Relaxed structures from a DFT study of the aqueous equilibrium [Fe(C2H3N3)(H2O)5]³⁺ ⇌ [Fe(C2H3N3)(OH)(H2O)4]²⁺ + H⁺; ligand, in any protonation state: 1,2,4-triazole

They can include metastable forms and fragments. Learned potentials proposed many of the starting structures.

A dissolved species (2 C, 1 Fe, 13 H, 3 N and 5 O atoms, charge +3, sextet), relaxed in B3LYP-D4 in a continuum of water:
24
pbc="F F F"
Fe 0.932 -0.562 0.277
C -2.436 1.293 -1.68
N -3.124 0.326 -1.056
C -2.248 -0.396 -0.309
N -1.044 0.102 -0.459
N -1.18 1.144 -1.309
H -2.829 2.051 -2.356
H -2.509 -1.251 0.311
O 2.742 -0.903 1.232
O 1.261 -1.646 -1.142
O 1.59 1.177 -0.729
O -0.086 -1.97 1.402
O 0.554 0.748 1.912
H -4.134 0.166 -1.133
H -0.356 1.697 -1.576
H 3.517 -1.069 0.668
H 3.034 -0.303 1.94
H 1.189 -1.386 -2.075
H 1.908 1.917 -0.183
H 2.252 1.04 -1.429
H -0.071 -1.881 2.371
H 0.063 -2.909 1.199
H 1.254 1.372 2.167
H -0.28 1.245 1.957

A dissolved species (2 C, 1 Fe, 15 H, 3 N and 6 O atoms, charge +3, sextet), relaxed in B3LYP-D4 in a continuum of water:
27
pbc="F F F"
Fe 0.357 -0.667 -0.244
C -1.925 2.399 1.348
N -1.783 2.943 0.106
C -1.05 2.077 -0.615
N -0.755 1.046 0.159
N -1.304 1.249 1.396
H -2.477 2.866 2.162
H -0.756 2.211 -1.654
O 1.936 0.311 1.011
O 1.855 0.123 -1.521
O 1.56 -2.341 -0.205
O -0.244 -1.147 1.801
O -1.221 -2.093 -0.337
O -0.461 -0.593 -2.225
H -2.162 3.835 -0.22
H 2.516 -0.34 1.443
H 1.611 0.879 1.731
H 2.147 -0.415 -2.279
H 2.653 0.388 -1.032
H 1.314 -3.061 0.403
H 2.523 -2.218 -0.124
H -0.718 -0.336 2.116
H 0.497 -1.292 2.414
H -1.197 -2.756 -1.048
H -1.312 -2.576 0.503
H -1.431 -0.633 -2.297
H -0.175 0.143 -2.794

A dissolved species (2 C, 1 Fe, 13 H, 3 N and 5 O atoms, charge +3, sextet), relaxed in B3LYP-D4 in a continuum of water:
24
pbc="F F F"
Fe -0.371 -1.047 0.631
C 0.622 2.718 -1.348
N 1.628 1.995 -1.861
C 1.525 0.731 -1.372
N 0.485 0.66 -0.575
N -0.059 1.897 -0.574
H 0.406 3.77 -1.531
H 2.201 -0.087 -1.607
O 1.187 -2.133 -0.219
O -1.753 0.477 1.153
O -1.494 -1.407 -1.084
O 0.922 -0.351 2.101
O -1.095 -2.384 1.631
H 0.717 -0.596 3.02
H -2.297 -1.943 -0.971
H 1.825 -2.538 0.395
H -1.778 0.711 2.098
H -1.883 -2.25 2.184
H -0.898 2.083 -0.01
H 1.227 0.573 2.117
H -2.675 0.303 0.891
H 0.931 -2.827 -0.851
H -1.717 -0.696 -1.709
H 2.345 2.34 -2.507

A dissolved species (2 C, 1 Fe, 13 H, 3 N and 5 O atoms, charge +3, sextet), relaxed in B3LYP-D4 in a continuum of water:
24
pbc="F F F"
Fe -0.588 0.572 -0.302
C 2.799 -1.327 1.049
N 1.918 -2.263 1.508
C 0.689 -1.841 1.166
N 0.821 -0.692 0.521
N 2.147 -0.367 0.446
H 3.879 -1.391 1.175
H -0.244 -2.357 1.381
O -2.18 -0.591 0.146
O 1.036 1.744 -0.769
O -0.508 -0.462 -2.085
O -1.741 2.022 -1.18
O -0.836 1.522 1.498
H 2.145 -3.121 2.016
H -2.838 -0.328 0.814
H -2.623 -1.142 -0.523
H 1.85 1.257 -0.478
H 1.159 1.988 -1.704
H 0.348 -0.837 -2.362
H -0.883 -0.014 -2.865
H -2.617 1.778 -1.53
H -1.341 2.646 -1.81
H -0.854 1.009 2.326
H -1.536 2.196 1.563

A dissolved species (2 C, 1 Fe, 15 H, 3 N and 6 O atoms, charge +3, sextet), relaxed in B3LYP-D4 in a continuum of water:
27
pbc="F F F"
Fe 0.31 0.254 -0.721
C -0.756 -2.094 2.934
N -2.015 -1.928 2.509
C -1.982 -1.108 1.423
N -0.742 -0.763 1.171
N -0.002 -1.387 2.116
H -0.416 -2.689 3.781
H -2.858 -0.801 0.858
O -1.817 0.611 -0.899
O 0.36 2.326 -0.362
O -0.124 0.869 -2.841
O 0.458 -1.478 -1.284
O 2.345 0.639 -1.601
O 1.779 0.197 0.92
H -2.851 -2.346 2.93
H 1.017 -1.252 2.119
H -2.218 1.278 -0.315
H -1.962 0.927 -1.809
H 1.078 2.744 0.141
H -0.447 2.838 -0.19
H 0.259 0.246 -3.482
H 0.256 1.736 -3.063
H 0.939 -1.702 -2.097
H 2.489 1.571 -1.838
H 2.482 0.143 -2.425
H 1.762 0.96 1.524
H 2.658 0.209 0.502

A dissolved species (2 C, 1 Fe, 13 H, 3 N and 5 O atoms, charge +3, sextet), relaxed in B3LYP-D4 in a continuum of water:
24
pbc="F F F"
Fe -0.537 -0.438 -0.664
C 0.587 1.755 2.824
N 1.838 1.611 2.36
C 1.776 0.907 1.2
N 0.523 0.618 0.943
N -0.196 1.149 1.956
H 0.277 2.269 3.733
H 2.631 0.632 0.587
O -0.24 -2.269 0.275
O 1.408 -0.756 -1.441
O -2.04 0.026 0.283
O -0.489 1.26 -1.861
O -1.419 -1.459 -2.258
H -2.924 -0.268 0.009
H -1.007 -2.646 0.739
H -1.333 1.724 -1.998
H -1.844 -2.308 -2.043
H 1.598 -0.489 -2.356
H -2.06 -0.96 -2.795
H 2.687 1.973 2.806
H 0.177 -2.996 -0.219
H -0.04 1.235 -2.724
H 1.848 -1.612 -1.308
H -1.22 1.043 1.949

A dissolved species (2 C, 1 Fe, 13 H, 3 N and 5 O atoms, charge +3, sextet), relaxed in B3LYP-D4 in a continuum of water:
24
pbc="F F F"
Fe -0.852 0.148 0.152
C 3.001 -1.22 -0.265
N 3.243 0.036 -0.743
C 2.078 0.703 -0.694
N 1.162 -0.119 -0.205
N 1.74 -1.329 0.066
H 3.758 -1.998 -0.181
H 1.921 1.734 -1.003
O -0.901 2.053 -0.528
O -1.324 -0.427 -1.768
O -2.852 0.137 0.601
O -0.46 0.902 2.025
O -0.788 -1.799 0.823
H 0.379 0.691 2.472
H -2.245 -0.699 -1.933
H 0.137 -2.127 0.687
H -1.019 2.806 0.078
H -3.186 -0.471 1.284
H 4.138 0.402 -1.076
H -1.166 0.82 2.69
H -0.752 -1.073 -2.221
H -1.388 -2.435 0.394
H -3.306 0.99 0.727
H -1.317 2.275 -1.38

A dissolved species (2 C, 1 Fe, 13 H, 3 N and 5 O atoms, charge +3, sextet), relaxed in B3LYP-D4 in a continuum of water:
24
pbc="F F F"
Fe -0.951 0.064 -0.195
C 2.87 -1.794 0.223
N 3.265 -0.596 0.678
C 2.19 0.235 0.66
N 1.15 -0.423 0.206
N 1.589 -1.673 -0.059
H 3.48 -2.689 0.106
H 2.198 1.277 0.973
O -1.453 -0.216 1.8
O -2.912 0.671 -0.563
O -1.087 -1.7 -0.679
O -0.454 0.771 -2.088
O -0.385 2.003 0.471
H 4.213 -0.355 0.985
H 0.925 -2.368 -0.427
H -1.795 0.529 2.323
H -2.005 -0.988 2.013
H -3.041 1.421 -1.169
H -3.471 0.844 0.215
H -1.879 -2.047 -1.123
H -0.714 0.215 -2.843
H -0.69 1.686 -2.319
H -0.003 2.626 -0.17
H -1.042 2.505 0.982

A dissolved species (2 C, 1 Fe, 13 H, 3 N and 5 O atoms, charge +3, sextet), relaxed in B3LYP-D4 in a continuum of water:
24
pbc="F F F"
Fe -0.643 -0.143 -0.583
C 1.833 0.89 2.531
N 2.777 0.207 1.82
C 2.176 -0.243 0.706
N 0.913 0.153 0.739
N 0.695 0.866 1.887
H 2.02 1.374 3.488
H 2.649 -0.828 -0.08
O -0.13 1.531 -1.664
O -1.739 0.936 0.785
O 0.438 -1.196 -1.928
O -1.093 -1.927 0.333
O -2.364 -0.284 -1.687
H 3.755 0.065 2.081
H 0.308 2.272 -1.208
H -0.814 1.917 -2.241
H -1.121 1.203 1.513
H -2.183 1.743 0.468
H 0.335 -2.158 -2.03
H 0.7 -0.819 -2.787
H -0.873 -2.06 1.273
H -1.989 -2.281 0.197
H -3.228 -0.248 -1.24
H -2.421 -0.971 -2.374

A dissolved species with 12 outer waters (2 C, 1 Fe, 37 H, 3 N and 17 O atoms, charge +3, sextet), relaxed in B3LYP-D4 in a continuum of water:
60
pbc="F F F"
Fe 0.115 -0.396 -0.031
C 3.413 -2.479 1.388
N 2.492 -3.314 1.941
C 1.287 -2.809 1.616
N 1.471 -1.715 0.899
N 2.813 -1.503 0.75
H 4.49 -2.616 1.473
H 0.327 -3.235 1.897
O -1.413 -1.704 0.263
O 1.806 0.798 -0.217
O 0.568 -1.282 -1.785
O -1.106 0.96 -0.96
O -0.286 0.527 1.751
H 2.68 -4.175 2.51
H -2.018 -1.439 1.007
H -1.983 -1.856 -0.55
H 2.578 0.189 -0.131
H 1.889 1.334 -1.063
H 0.199 -2.188 -2.018
H 0.617 -0.732 -2.615
H -1.458 0.712 -1.864
H -0.827 1.924 -0.999
H -0.238 1.534 1.761
H -1.156 0.262 2.142
O -2.745 -0.476 2.219
H -3.257 0.18 1.678
H -3.294 -0.736 2.974
O -0.319 3.476 -0.93
H -0.968 4.15 -1.182
H -0.224 3.521 0.06
O 1.7 2.336 -2.351
H 2.452 2.896 -2.597
H 1.023 2.933 -1.949
O -0.001 3.145 1.71
H 0.975 3.19 1.855
H -0.432 3.696 2.409
O -0.513 -3.61 -2.347
H -0.349 -3.918 -3.252
H -1.434 -3.263 -2.349
O -1.991 0.204 -3.341
H -1.113 0.252 -3.789
H -2.582 0.804 -3.821
O 0.661 0.336 -3.902
H 1.202 0.112 -4.674
H 1.074 1.131 -3.484
O -1.202 4.697 3.615
H -2.092 4.982 3.355
H -1.332 4.236 4.46
O -2.752 -2.072 -1.992
H -3.707 -2.235 -2.001
H -2.594 -1.275 -2.552
O 2.924 -5.578 3.456
H 3.455 -5.416 4.253
H 3.393 -6.288 2.99
O -3.584 1.346 0.43
H -4.301 1.09 -0.17
H -2.762 1.219 -0.089
O 2.683 2.725 1.755
H 3.258 3.365 1.307
H 2.487 2.046 1.078

A dissolved species with 12 outer waters (2 C, 1 Fe, 37 H, 3 N and 17 O atoms, charge +3, sextet), relaxed in B3LYP-D4 in a continuum of water:
60
pbc="F F F"
Fe 0.017 -0.225 0.145
C 0.933 3.685 -1.523
N 2.093 3.124 -1.886
C 2.056 1.826 -1.483
N 0.913 1.578 -0.89
N 0.23 2.741 -0.923
H 0.622 4.715 -1.686
H 2.855 1.104 -1.633
O 1.767 -1.173 -0.346
O -1.555 1.123 0.443
O -0.745 -0.571 -1.763
O 0.902 0.627 1.781
O -0.833 -1.707 0.912
H 0.584 0.32 2.673
H -1.07 -1.5 -1.811
H 2.244 -1.601 0.42
H -1.81 1.161 1.406
H -1.774 -1.583 1.203
H -0.704 2.777 -0.494
H 1.903 0.638 1.821
H -2.383 0.837 -0.04
H 1.699 -1.86 -1.065
H -0.099 -0.481 -2.523
H 2.895 3.611 -2.395
O 1.081 -0.605 -3.69
H 1.333 -1.517 -3.422
H 0.735 -0.689 -4.592
O 2.944 -2.221 1.815
H 2.145 -2.508 2.327
H 3.512 -3.001 1.725
O -0.061 -0.302 4.102
H 0.394 -0.083 4.929
H 0.133 -1.254 3.911
O 3.535 0.466 2.03
H 3.526 -0.518 1.996
H 4.037 0.741 1.247
O -3.443 -1.282 1.665
H -3.211 -0.535 2.256
H -3.705 -0.843 0.827
O 1.425 -2.972 -2.305
H 1.997 -3.753 -2.353
H 0.53 -3.291 -2.042
O 0.533 -2.695 2.98
H 0.224 -3.574 3.248
H -0.015 -2.431 2.187
O -3.777 0.209 -0.696
H -3.644 -0.215 -1.558
H -4.549 0.822 -0.802
O 4.144 4.291 -3.161
H 3.911 4.653 -4.032
H 4.53 5.039 -2.676
O -5.867 1.945 -0.839
H -5.876 2.502 -1.633
H -6.735 1.51 -0.837
O -1.109 -3.258 -1.32
H -1.064 -2.926 -0.39
H -1.854 -3.876 -1.364
O -2.29 0.894 3.019
H -1.543 0.509 3.534
H -2.666 1.601 3.565

A dissolved species (2 C, 1 Fe, 12 H, 3 N and 5 O atoms, charge +2, sextet), relaxed in B3LYP-D4 in a continuum of water:
23
pbc="F F F"
Fe 0.301 0.447 0.818
C -1.14 -1.603 -2.507
N -1.539 -2.519 -1.581
C -1.16 -2.041 -0.379
N -0.555 -0.884 -0.57
N -0.54 -0.604 -1.909
H -1.305 -1.705 -3.578
H -1.327 -2.533 0.576
O 0.044 -0.604 2.292
O 2.244 -0.27 0.419
O 1.245 2.062 1.822
O 0.562 1.658 -0.951
O -1.491 1.531 0.987
H -2.031 -3.397 -1.76
H 0.121 -0.256 3.195
H 2.544 -0.224 -0.505
H 2.424 -1.177 0.721
H 2.217 2.048 1.802
H 0.985 2.954 1.532
H 1.464 1.967 -1.137
H 0.293 1.088 -1.71
H -1.522 2.393 0.539
H -1.835 1.672 1.885

A dissolved species (2 C, 1 Fe, 12 H, 3 N and 5 O atoms, charge +2, sextet), relaxed in B3LYP-D4 in a continuum of water:
23
pbc="F F F"
Fe 0.403 -0.709 -0.542
C -1.371 2.435 1.533
N -1.048 3.152 0.42
C -0.44 2.296 -0.426
N -0.396 1.111 0.151
N -0.98 1.193 1.386
H -1.876 2.85 2.402
H -0.055 2.55 -1.411
O -1.449 -1.315 -1.318
O 2.183 -0.429 0.557
O 1.071 -0.036 -2.105
O 1.065 -2.707 -0.818
O -0.432 -1.445 1.311
H -1.23 4.143 0.256
H -1.926 -2.017 -0.844
H -1.48 -1.544 -2.263
H 2.091 -0.333 1.52
H 2.751 0.302 0.261
H 1.377 -0.612 -2.824
H 0.428 -3.405 -0.588
H 1.891 -2.936 -0.359
H -0.762 -0.648 1.79
H 0.183 -1.898 1.911

A dissolved species (2 C, 1 Fe, 12 H, 3 N and 5 O atoms, charge +2, sextet), relaxed in B3LYP-D4 in a continuum of water:
23
pbc="F F F"
Fe 0.478 -0.322 0.497
C -1.132 -0.544 -2.181
N -1.082 -0.099 -0.887
C -2.272 0.474 -0.681
N -2.979 0.367 -1.803
N -2.279 -0.273 -2.766
H -0.312 -1.065 -2.67
H -2.62 0.949 0.233
O -0.09 -1.899 1.237
O -0.495 0.911 1.883
O 1.724 -1.193 -0.932
O 2.225 -0.118 1.721
O 1.246 1.528 -0.325
H -3.928 0.703 -1.976
H 0.399 -2.317 1.964
H -0.122 1.793 2.051
H -0.706 0.524 2.749
H 2.459 -0.666 -1.287
H 2.074 -2.08 -0.745
H 2.044 -0.027 2.672
H 2.869 -0.842 1.64
H 1.898 2 0.219
H 0.602 2.196 -0.613

A dissolved species (2 C, 1 Fe, 12 H, 3 N and 5 O atoms, charge +2, sextet), relaxed in B3LYP-D4 in a continuum of water:
23
pbc="F F F"
Fe 0.394 -0.394 0.577
C -1.417 -0.782 -1.942
N -1.118 -0.037 -0.833
C -2.046 0.924 -0.811
N -2.846 0.747 -1.86
N -2.468 -0.327 -2.589
H -0.846 -1.654 -2.253
H -2.149 1.718 -0.075
O -0.478 -1.716 1.5
O -0.289 1.171 1.786
O 1.394 -1.678 -0.733
O 2.144 -0.464 1.803
O 1.507 1.146 -0.468
H -3.653 1.311 -2.131
H -0.065 -2.139 2.271
H 0.24 1.985 1.834
H -0.551 0.95 2.697
H 2.189 -1.345 -1.182
H 1.599 -2.574 -0.418
H 2.279 0.304 2.384
H 2.986 -0.591 1.331
H 2.2 1.607 0.032
H 0.997 1.839 -0.92

A dissolved species (2 C, 1 Fe, 12 H, 3 N and 5 O atoms, charge +2, sextet), relaxed in B3LYP-D4 in a continuum of water:
23
pbc="F F F"
Fe -0.881 -0.796 0.399
C 2 1.521 -1.627
N 2.032 2.246 -0.476
C 1.145 1.673 0.364
N 0.597 0.644 -0.249
N 1.134 0.545 -1.505
H 2.608 1.735 -2.504
H 0.929 2.013 1.375
O 0.764 -1.934 1.07
O -0.65 -1.412 -1.607
O -0.88 0.072 2.306
O -2.304 0.664 -0.129
O -2.117 -2.1 0.752
H -0.448 -2.353 -1.739
H -2.051 1.362 -0.758
H 1.635 -1.782 0.665
H -2.439 -2.716 0.074
H -1.211 0.983 2.383
H 0.102 -0.889 -1.987
H -0.048 0.036 2.809
H -3.165 0.324 -0.425
H 0.634 -2.898 1.092
H 2.614 3.063 -0.281

A dissolved species (2 C, 1 Fe, 12 H, 3 N and 5 O atoms, charge +2, sextet), relaxed in B3LYP-D4 in a continuum of water:
23
pbc="F F F"
Fe 0.103 0.761 0.507
C -0.182 -2.845 -1.557
N 0.189 -3.384 -0.362
C 0.345 -2.354 0.493
N 0.078 -1.237 -0.157
N -0.254 -1.542 -1.448
H -0.384 -3.428 -2.454
H 0.638 -2.439 1.537
O 0.522 0.374 2.245
O -1.979 0.737 0.811
O 2.081 1.014 -0.158
O -0.359 1.144 -1.565
O 0.046 2.874 0.73
H 0.323 -4.374 -0.151
H 0.797 1.059 2.875
H -2.535 1.237 0.19
H -2.287 0.965 1.705
H 2.734 1.292 0.505
H 2.218 1.58 -0.937
H -1.158 1.666 -1.747
H -0.493 0.259 -1.98
H 0.386 3.393 -0.019
H -0.829 3.247 0.937

A dissolved species (2 C, 1 Fe, 12 H, 3 N and 5 O atoms, charge +2, sextet), relaxed in B3LYP-D4 in a continuum of water:
23
pbc="F F F"
Fe -0.338 -0.854 -0.063
C 1.514 2.865 0.211
N 2.608 2.126 0.55
C 2.223 0.834 0.522
N 0.949 0.793 0.182
N 0.499 2.07 -0.015
H 1.508 3.951 0.144
H 2.86 -0.019 0.745
O 0.867 -2.126 0.458
O -1.704 0.686 -0.706
O 0.087 -0.97 -2.117
O -1.95 -2.188 -0.441
O -1.14 -0.555 1.863
H -2.544 -2.336 0.315
H -1.245 1.544 -0.535
H -1.111 -1.314 2.47
H 0.708 -3.075 0.333
H 0.401 -1.827 -2.451
H 3.539 2.478 0.781
H -2.526 -1.958 -1.191
H -2.562 0.729 -0.253
H -2.037 -0.184 1.925
H -0.607 -0.67 -2.729

A dissolved species (2 C, 1 Fe, 12 H, 3 N and 5 O atoms, charge +2, sextet), relaxed in B3LYP-D4 in a continuum of water:
23
pbc="F F F"
Fe -0.569 -0.298 0.404
C 1.401 0.404 -1.896
N 1.199 -0.181 -0.713
C 2.405 -0.743 -0.392
N 3.322 -0.531 -1.311
N 2.667 0.193 -2.247
H 0.675 0.96 -2.486
H 2.585 -1.305 0.522
O -2.406 0.032 1.45
O 0.432 0.215 2.175
O -0.501 -2.104 0.692
O -1.728 -0.369 -1.339
O -0.721 1.842 0.109
H 3.14 0.508 -3.097
H -3.157 -0.499 1.132
H -2.361 -0.12 2.409
H 0.398 -0.429 2.902
H 0.24 1.086 2.563
H -1.131 -2.549 1.283
H -2.295 0.395 -1.542
H -2.269 -1.165 -1.474
H 0.086 2.371 0.225
H -1.41 2.285 0.631

A dissolved species (2 C, 1 Fe, 12 H, 3 N and 5 O atoms, charge +2, sextet), relaxed in B3LYP-D4 in a continuum of water:
23
pbc="F F F"
Fe -0.547 -0.234 0.48
C 1.456 -0.437 -1.875
N 1.262 -0.163 -0.582
C 2.511 0.115 -0.095
N 3.445 0.026 -1.017
N 2.758 -0.322 -2.129
H 0.7 -0.708 -2.608
H 2.707 0.381 0.941
O -2.429 0.16 1.423
O 0.354 0.526 2.202
O -0.451 -1.994 0.976
O -1.623 -0.574 -1.282
O -0.74 1.864 -0.03
H 3.234 -0.466 -3.021
H -3.173 -0.361 1.075
H -2.443 0.033 2.387
H 0.314 -0.012 3.011
H 0.165 1.444 2.459
H -1.161 -2.413 1.491
H -2.201 0.136 -1.609
H -2.127 -1.403 -1.347
H -1.63 2.25 0.035
H -0.382 2.153 -0.886

A dissolved species with 12 outer waters (2 C, 1 Fe, 36 H, 3 N and 17 O atoms, charge +2, sextet), relaxed in B3LYP-D4 in a continuum of water:
59
pbc="F F F"
Fe -0.179 -1.019 0.605
C -1.189 -1.179 -2.357
N -1.329 -0.621 -1.121
C -2.239 0.346 -1.292
N -2.616 0.354 -2.565
N -1.959 -0.604 -3.261
H -0.508 -1.997 -2.576
H -2.615 1.023 -0.528
O -0.935 -2.628 1.117
O -1.494 0.103 1.718
O 1.249 -1.899 -0.582
O 1.288 -0.964 2.175
O 0.784 0.93 0.104
H -3.27 1.015 -3.054
H -0.43 -3.186 1.738
H -1.223 1.017 1.97
H -1.888 -0.353 2.523
H 1.944 -1.372 -1.056
H 1.659 -2.754 -0.264
H 1.106 -0.298 2.898
H 2.157 -0.689 1.797
H 1.73 0.889 0.379
H 0.814 1.163 -0.858
O -0.258 2.488 2.112
H 0.179 2.224 1.271
H -0.564 3.401 2.005
O -4.124 2.093 -4.051
H -4.685 2.723 -3.573
H -3.418 2.637 -4.473
O 1.197 -3.653 2.818
H 1.473 -3.971 3.69
H 1.348 -2.681 2.812
O 0.864 0.921 4.034
H 1.689 1.266 4.41
H 0.505 1.641 3.46
O -2.531 -1.12 3.807
H -1.994 -0.818 4.586
H -2.337 -2.065 3.713
O -1.013 -0.065 5.796
H -0.578 -0.701 6.384
H -0.289 0.306 5.236
O 3.073 -0.364 -1.837
H 2.499 0.348 -2.216
H 3.596 -0.721 -2.57
O 1.254 1.567 -2.499
H 0.707 1.453 -3.323
H 1.625 2.461 -2.555
O -0.188 1.22 -4.769
H -0.779 1.987 -4.942
H -0.795 0.491 -4.536
O 2.226 -4.192 0.346
H 3.194 -4.226 0.358
H 1.956 -4.117 1.294
O -1.943 3.369 -5.214
H -1.675 4.191 -4.773
H -2.048 3.61 -6.149
O 3.353 0.23 0.823
H 4.084 0.785 1.133
H 3.541 0.006 -0.116

A dissolved species with 12 outer waters (2 C, 1 Fe, 36 H, 3 N and 17 O atoms, charge +2, sextet), relaxed in B3LYP-D4 in a continuum of water:
59
pbc="F F F"
Fe 0.2 0.72 -0.92
C -0.528 4.384 1.011
N -0.174 4.911 -0.193
C 0.083 3.865 -1.007
N -0.107 2.754 -0.325
N -0.491 3.075 0.949
H -0.798 4.978 1.882
H 0.396 3.938 -2.045
O -1.672 0.57 -1.775
O 2.001 0.714 0.109
O 1.035 1.27 -2.51
O 0.44 -1.333 -1.142
O -0.791 0.394 0.944
H -0.115 5.9 -0.437
H -2.351 0.091 -1.233
H -1.703 0.192 -2.703
H 2.065 0.835 1.094
H 2.661 1.312 -0.323
H 1.129 0.579 -3.192
H -0.372 -1.906 -1.033
H 1.17 -1.765 -0.613
H -0.803 1.238 1.444
H -0.683 -0.361 1.588
O -0.03 -3.775 1.317
H 0.841 -3.488 0.959
H -0.655 -3.611 0.579
O -1.677 -0.506 -4.202
H -0.745 -0.83 -4.246
H -1.757 0.148 -4.913
O 0.72 -0.162 4.535
H 0.093 0.455 4.942
H 0.174 -0.731 3.939
O -5.943 -0.558 0.321
H -6.276 0.351 0.385
H -6.252 -0.988 1.135
O 0.922 -1.287 -3.896
H 0.865 -1.53 -2.946
H 1.4 -2.006 -4.336
O -1.703 -2.865 -0.75
H -2.391 -2.2 -0.496
H -2.052 -3.339 -1.52
O 3.77 -1.47 2.176
H 4.677 -1.279 1.893
H 3.378 -0.592 2.396
O -3.251 -0.756 -0.049
H -2.774 -0.333 0.687
H -4.22 -0.655 0.126
O 3.341 2.355 -1.584
H 4.129 1.984 -2.01
H 2.575 2.032 -2.124
O -0.729 -1.596 2.708
H -1.645 -1.745 2.992
H -0.45 -2.444 2.256
O 2.285 -2.658 0.255
H 2.885 -3.19 -0.289
H 2.855 -2.205 0.933
O 2.414 0.878 2.735
H 1.771 0.583 3.436
H 2.865 1.66 3.085
